Relaxed structures from a DFT study of MoI4 adsorbed on Si-terminated Mo5Si3(110)

They can include metastable forms and reference structures, such as a clean host or a free molecule. Learned potentials proposed many of the starting structures, and made any amorphous part.

A slab (I4Mo31Si24), relaxed in rev-vdW-DF2 with the first 21 atoms held:
59
Lattice="10.0396 0 0 -0.743 10.012 0 0 0 22.5" pbc="T T F"
Si 9.141 0.834 6
Si 7.344 2.503 6
Si 5.547 4.172 6
Si 3.75 5.84 6
Si 1.953 7.509 6
Si 0.156 9.178 6
Mo 6.842 0.161 7.01
Mo 1.4 1.508 7.01
Mo 3.248 3.498 7.01
Mo 7.846 4.845 7.01
Mo -0.346 6.835 7.01
Mo 4.251 8.183 7.01
Si 4.121 0.834 7.129
Si 0.527 4.172 7.129
Si 6.973 7.509 7.129
Mo 8.93 2.409 8.058
Mo 5.758 2.597 8.058
Mo 5.335 5.746 8.058
Mo 2.164 5.935 8.058
Mo 1.741 9.083 8.058
Mo 8.61 9.272 8.058
Mo 5.004 0.015 9.412
Si 0.775 0.835 9.387
Si 7.475 0.832 9.387
Mo 3.237 1.655 9.442
Mo 1.426 3.337 9.418
Si 3.873 4.172 9.387
Si 7.229 4.177 9.406
Mo 7.855 6.689 9.437
Si 0.275 7.5 9.406
Si 3.629 7.502 9.387
Mo 6.082 8.336 9.386
Mo -0.366 5.001 9.453
Mo 5.736 2.592 10.718
Mo 5.369 5.728 10.74
Mo 1.744 9.107 10.718
Mo 8.63 9.239 10.739
Mo 8.927 2.39 10.777
Mo 2.182 5.938 10.777
Mo 6.834 0.156 11.743
Si 0.554 4.147 11.686
Si 6.876 7.598 11.719
Mo 4.255 8.193 11.743
Si 4.164 0.794 11.802
Mo 1.42 1.464 11.832
Mo 3.293 3.482 11.831
Mo 7.869 4.814 11.867
Mo -0.314 6.815 11.867
Si 9.127 0.745 12.763
Si 7.328 2.463 12.804
Si 5.566 4.141 12.797
Si 3.838 5.861 12.763
Si 1.991 7.528 12.804
Si 0.187 9.161 12.798
Mo 0.014 4.648 13.953
I 8.079 6.479 14.229
I 2.085 2.727 14.262
I 8.567 2.963 15.543
I 1.583 6.256 15.543

A slab (I4Mo31Si24), relaxed in rev-vdW-DF2 with the first 21 atoms held:
59
Lattice="10.0396 0 0 -0.743 10.012 0 0 0 22.5" pbc="T T F"
Si 9.141 0.834 6
Si 7.344 2.503 6
Si 5.547 4.172 6
Si 3.75 5.84 6
Si 1.953 7.509 6
Si 0.156 9.178 6
Mo 6.842 0.161 7.01
Mo 1.4 1.508 7.01
Mo 3.248 3.498 7.01
Mo 7.846 4.845 7.01
Mo -0.346 6.835 7.01
Mo 4.251 8.183 7.01
Si 4.121 0.834 7.129
Si 0.527 4.172 7.129
Si 6.973 7.509 7.129
Mo 8.93 2.409 8.058
Mo 5.758 2.597 8.058
Mo 5.335 5.746 8.058
Mo 2.164 5.935 8.058
Mo 1.741 9.083 8.058
Mo 8.61 9.272 8.058
Mo 4.993 0.004 9.426
Si 0.757 0.835 9.382
Si 7.47 0.847 9.389
Mo 3.229 1.642 9.426
Mo 1.408 3.355 9.409
Si 3.887 4.175 9.389
Si 7.23 4.182 9.43
Mo -0.352 5.003 9.423
Mo 7.866 6.694 9.423
Si 0.281 7.51 9.396
Si 3.629 7.492 9.382
Mo 6.093 8.327 9.409
Mo 5.732 2.569 10.736
Mo 2.124 5.938 10.737
Mo 1.754 9.097 10.748
Mo 8.616 9.232 10.737
Mo 8.93 2.445 10.782
Mo 5.372 5.749 10.782
Mo 6.816 0.083 11.722
Mo 1.411 1.522 11.723
Mo 3.173 3.466 11.722
Mo 4.265 8.194 11.723
Si 0.534 4.141 11.783
Mo -0.356 6.824 11.838
Si 6.942 7.513 11.784
Si 4.124 0.837 11.858
Mo 7.867 4.868 11.97
Si 9.105 0.794 12.762
Si 7.241 2.388 12.762
Si 5.439 4.06 12.763
Si 3.713 5.802 12.762
Si 1.988 7.539 12.793
Si 0.183 9.214 12.793
Mo 7.111 4.054 14.55
I 9.02 6.105 14.488
I 9.194 2.386 15.28
I 5.296 6.012 15.278
I 5.372 2.187 15.614

A slab (I4Mo31Si24), relaxed in rev-vdW-DF2 with the first 21 atoms held:
59
Lattice="10.0396 0 0 -0.743 10.012 0 0 0 22.5" pbc="T T F"
Si 9.141 0.834 6
Si 7.344 2.503 6
Si 5.547 4.172 6
Si 3.75 5.84 6
Si 1.953 7.509 6
Si 0.156 9.178 6
Mo 6.842 0.161 7.01
Mo 1.4 1.508 7.01
Mo 3.248 3.498 7.01
Mo 7.846 4.845 7.01
Mo -0.346 6.835 7.01
Mo 4.251 8.183 7.01
Si 4.121 0.834 7.129
Si 0.527 4.172 7.129
Si 6.973 7.509 7.129
Mo 8.93 2.409 8.058
Mo 5.758 2.597 8.058
Mo 5.335 5.746 8.058
Mo 2.164 5.935 8.058
Mo 1.741 9.083 8.058
Mo 8.61 9.272 8.058
Mo 5.021 0.009 9.424
Si 0.786 0.84 9.412
Si 7.478 0.85 9.39
Mo 3.232 1.667 9.43
Mo 1.418 3.352 9.439
Si 3.883 4.173 9.384
Si 7.218 4.167 9.368
Mo -0.357 4.992 9.404
Mo 7.852 6.685 9.405
Si 0.284 7.501 9.371
Si 3.612 7.533 9.413
Mo 6.089 8.342 9.433
Mo 5.315 5.797 10.726
Mo 8.592 9.276 10.734
Mo 8.971 2.412 10.777
Mo 5.773 2.635 10.769
Mo 2.175 5.902 10.758
Mo 1.709 9.053 10.751
Si 4.169 0.879 11.694
Mo 7.834 4.867 11.701
Mo -0.365 6.822 11.712
Mo 6.886 0.171 11.825
Mo 3.245 3.526 11.806
Si 0.464 4.217 11.786
Si 7.01 7.473 11.78
Mo 1.441 1.512 11.891
Mo 4.278 8.226 11.882
Si 9.164 0.794 12.782
Si 7.377 2.538 12.831
Si 5.574 4.266 12.766
Si 3.767 5.858 12.816
Si 1.873 7.411 12.845
Si 0.07 9.072 12.857
Mo 2.333 9.711 13.533
I 2.433 2.436 14.327
I 5.112 9.311 14.308
I 7.794 2.695 15.341
I 1.74 9.012 16.144

A slab (I4Mo31Si24), relaxed in rev-vdW-DF2 with the first 21 atoms held:
59
Lattice="10.0396 0 0 -0.743 10.012 0 0 0 22.5" pbc="T T F"
Si 9.141 0.834 6
Si 7.344 2.503 6
Si 5.547 4.172 6
Si 3.75 5.84 6
Si 1.953 7.509 6
Si 0.156 9.178 6
Mo 6.842 0.161 7.01
Mo 1.4 1.508 7.01
Mo 3.248 3.498 7.01
Mo 7.846 4.845 7.01
Mo -0.346 6.835 7.01
Mo 4.251 8.183 7.01
Si 4.121 0.834 7.129
Si 0.527 4.172 7.129
Si 6.973 7.509 7.129
Mo 8.93 2.409 8.058
Mo 5.758 2.597 8.058
Mo 5.335 5.746 8.058
Mo 2.164 5.935 8.058
Mo 1.741 9.083 8.058
Mo 8.61 9.272 8.058
Mo 5.016 0.018 9.423
Si 0.769 0.823 9.377
Si 7.466 0.828 9.408
Mo 3.244 1.655 9.413
Mo 1.408 3.341 9.394
Si 3.878 4.185 9.388
Si 7.207 4.175 9.397
Mo -0.37 4.993 9.436
Mo 7.856 6.685 9.438
Si 0.277 7.509 9.395
Si 3.637 7.508 9.401
Mo 6.088 8.339 9.409
Mo 8.925 2.439 10.742
Mo 5.767 2.566 10.747
Mo 2.141 5.919 10.735
Mo 8.576 9.274 10.749
Mo 5.357 5.731 10.794
Mo 1.746 9.089 10.755
Mo 1.42 1.517 11.707
Mo 3.24 3.44 11.722
Si 4.116 0.811 11.804
Si 0.594 4.116 11.755
Mo -0.401 6.857 11.845
Si 6.916 7.544 11.762
Mo 6.868 0.183 11.897
Mo 7.826 4.866 11.854
Mo 4.249 8.17 11.885
Si 9.206 0.889 12.784
Si 7.364 2.535 12.79
Si 5.491 4.108 12.812
Si 3.631 5.735 12.816
Si 1.858 7.383 12.797
Si 0.155 9.202 12.784
Mo 3.788 7.761 14.248
I 8.96 5.716 14.297
I 5.724 9.793 14.702
I 1.891 9.462 15.265
I 5.326 5.992 15.594

A slab (I4Mo31Si24), relaxed in rev-vdW-DF2 with the first 21 atoms held:
59
Lattice="10.0396 0 0 -0.743 10.012 0 0 0 22.5" pbc="T T F"
Si 9.141 0.834 6
Si 7.344 2.503 6
Si 5.547 4.172 6
Si 3.75 5.84 6
Si 1.953 7.509 6
Si 0.156 9.178 6
Mo 6.842 0.161 7.01
Mo 1.4 1.508 7.01
Mo 3.248 3.498 7.01
Mo 7.846 4.845 7.01
Mo -0.346 6.835 7.01
Mo 4.251 8.183 7.01
Si 4.121 0.834 7.129
Si 0.527 4.172 7.129
Si 6.973 7.509 7.129
Mo 8.93 2.409 8.058
Mo 5.758 2.597 8.058
Mo 5.335 5.746 8.058
Mo 2.164 5.935 8.058
Mo 1.741 9.083 8.058
Mo 8.61 9.272 8.058
Mo 5.015 0.019 9.423
Si 0.777 0.817 9.382
Si 7.469 0.836 9.396
Mo 3.241 1.652 9.409
Mo 1.399 3.341 9.426
Si 3.876 4.185 9.389
Si 7.202 4.173 9.382
Mo -0.366 4.979 9.426
Mo 7.853 6.692 9.409
Si 0.292 7.512 9.389
Si 3.636 7.519 9.431
Mo 6.093 8.34 9.423
Mo 8.943 2.423 10.748
Mo 5.764 2.557 10.737
Mo 2.138 5.907 10.737
Mo 8.568 9.275 10.737
Mo 5.335 5.782 10.782
Mo 1.777 9.086 10.782
Mo 1.413 1.519 11.723
Mo 3.221 3.42 11.722
Mo 7.856 4.859 11.723
Mo -0.422 6.803 11.722
Mo 6.832 0.149 11.837
Si 4.09 0.839 11.783
Si 6.979 7.479 11.783
Si 0.529 4.174 11.858
Mo 4.271 8.204 11.972
Si 9.175 0.864 12.793
Si 7.371 2.539 12.793
Si 5.511 4.13 12.762
Si 3.647 5.724 12.763
Si 1.844 7.398 12.763
Si 0.117 9.139 12.762
Mo 3.517 7.392 14.549
I 5.422 9.443 14.487
I 5.601 5.725 15.278
I 1.7 9.348 15.277
I 1.778 5.52 15.609
